Relaxed structures: YOI on MgPSe3

In the stack, the two sheets are strained by up to about 3% to share a cell.

The stack (I30Mg14O30P14Se42Y30), relaxed in r2SCAN+rVV10:
160
Lattice="16.5378 0 0 -8.5011 14.4537 0 0 0 27.2282" pbc="T T F"
Se 11.034 0.016 6.987
Se 14.583 0.68 6.982
Se 1.526 1.388 6.981
Se 5.098 2.078 6.98
Se 8.65 2.742 6.989
Se 12.124 3.451 6.988
Se -0.846 4.146 6.984
Se 2.703 4.81 6.981
Se 6.187 5.516 6.978
Se 9.751 6.208 6.987
Se -3.235 6.871 6.984
Se 0.247 7.579 6.99
Se 3.812 8.274 6.982
Se 7.362 8.937 6.979
Se 10.85 9.643 6.983
Se -2.125 10.342 6.989
Se 1.423 11.006 6.987
Se 4.901 11.707 6.985
Se 8.474 12.402 6.979
Se -4.511 13.065 6.981
Se -1.034 13.772 6.989
P 7.068 1.377 7.608
P 1.125 3.445 7.608
P 11.722 5.508 7.612
P 5.784 7.572 7.604
P -0.154 9.637 7.609
P -6.093 11.7 7.603
P 4.506 13.765 7.608
Mg 0.002 0 8.739
Mg 3.534 0.685 8.681
Mg 14.132 2.754 8.691
Mg 4.663 4.136 8.734
Mg 8.178 4.808 8.693
Mg -1.287 6.194 8.749
Mg 2.253 6.877 8.697
Mg 9.325 8.26 8.733
Mg -3.667 8.943 8.692
Mg 3.373 10.317 8.749
Mg 6.905 11.007 8.681
Mg 0.976 13.088 8.697
Mg 10.612 2.054 8.756
Mg -2.558 12.398 8.759
P 7.065 1.378 9.831
P 1.126 3.442 9.829
P 11.724 5.506 9.838
P 5.783 7.569 9.823
P -0.153 9.634 9.832
P -6.095 11.699 9.82
P 4.509 13.764 9.829
Se 3.1 2.732 10.434
Se 6.657 3.44 10.44
Se 4.209 6.193 10.444
Se 7.756 6.872 10.437
Se 8.859 10.332 10.428
Se 6.48 13.061 10.449
Se -6.499 13.756 10.433
Se 5.481 0.018 10.457
Se 9.034 0.676 10.469
Se 12.61 1.367 10.455
Se -0.448 2.075 10.463
Se 10.146 4.137 10.463
Se 13.699 4.801 10.457
Se 0.729 5.501 10.455
Se 11.324 7.564 10.461
Se -1.731 8.265 10.459
Se 1.822 8.936 10.454
Se 5.383 9.623 10.458
Se -4.127 11 10.461
Se -0.555 11.69 10.463
Se 2.929 12.4 10.456
I 14.908 0.652 14.262
I 11.033 1.617 14.265
I 7.166 2.568 14.277
I 3.292 3.555 14.279
I -0.592 4.502 14.265
I 12.074 5.471 14.266
I 8.209 6.426 14.282
I 4.33 7.409 14.272
I 0.448 8.357 14.268
I -3.42 9.322 14.265
I 9.249 10.288 14.287
I 5.367 11.256 14.263
I 1.49 12.213 14.268
I -2.378 13.171 14.268
I -6.25 14.151 14.285
Y 8.578 0.17 16.172
Y 4.704 1.133 16.174
Y 0.829 2.098 16.173
Y 13.493 3.061 16.171
Y 9.62 4.024 16.173
Y 5.744 4.988 16.174
Y 1.87 5.952 16.173
Y -2.004 6.916 16.171
Y 10.66 7.878 16.173
Y 6.784 8.843 16.174
Y 2.911 9.807 16.172
Y -0.964 10.77 16.171
Y -4.837 11.732 16.174
Y 7.825 12.697 16.174
Y 3.951 13.66 16.171
O 0.307 0.171 17.232
O 6.641 0.651 17.233
O 12.972 1.134 17.231
O 2.766 1.617 17.233
O 9.099 2.097 17.233
O -1.108 2.579 17.232
O 5.224 3.061 17.232
O 11.556 3.543 17.231
O 1.349 4.025 17.232
O 7.681 4.506 17.232
O -2.525 4.988 17.231
O 3.807 5.471 17.233
O 10.14 5.951 17.233
O -0.068 6.433 17.231
O 6.264 6.916 17.232
O -3.941 7.397 17.231
O 2.39 7.879 17.231
O 8.722 8.361 17.233
O -1.484 8.842 17.232
O 4.847 9.325 17.233
O -5.357 9.806 17.233
O 0.973 10.288 17.231
O 7.304 10.77 17.232
O -2.901 11.251 17.232
O 3.431 11.734 17.231
O -6.775 12.216 17.233
O -0.444 12.697 17.232
O 5.888 13.179 17.231
O -4.317 13.66 17.233
O 2.014 14.142 17.231
Y 14.909 0.652 18.292
Y 11.036 1.615 18.291
Y 7.162 2.579 18.292
Y 3.287 3.543 18.291
Y -0.588 4.507 18.291
Y 12.077 5.47 18.291
Y 8.203 6.433 18.291
Y 4.327 7.398 18.292
Y 0.453 8.361 18.291
Y -3.42 9.324 18.292
Y 9.243 10.288 18.291
Y 5.368 11.252 18.292
Y 1.494 12.215 18.291
Y -2.38 13.178 18.292
Y -6.254 14.142 18.291
I 8.579 0.17 20.193
I 4.704 1.134 20.193
I 0.83 2.097 20.193
I 13.494 3.061 20.193
I 9.619 4.024 20.193
I 5.745 4.988 20.193
I 1.87 5.951 20.193
I -2.004 6.915 20.193
I 10.66 7.879 20.193
I 6.785 8.842 20.193
I 2.911 9.806 20.193
I -0.963 10.769 20.193
I -4.837 11.733 20.193
I 7.826 12.696 20.193
I 3.952 13.66 20.193
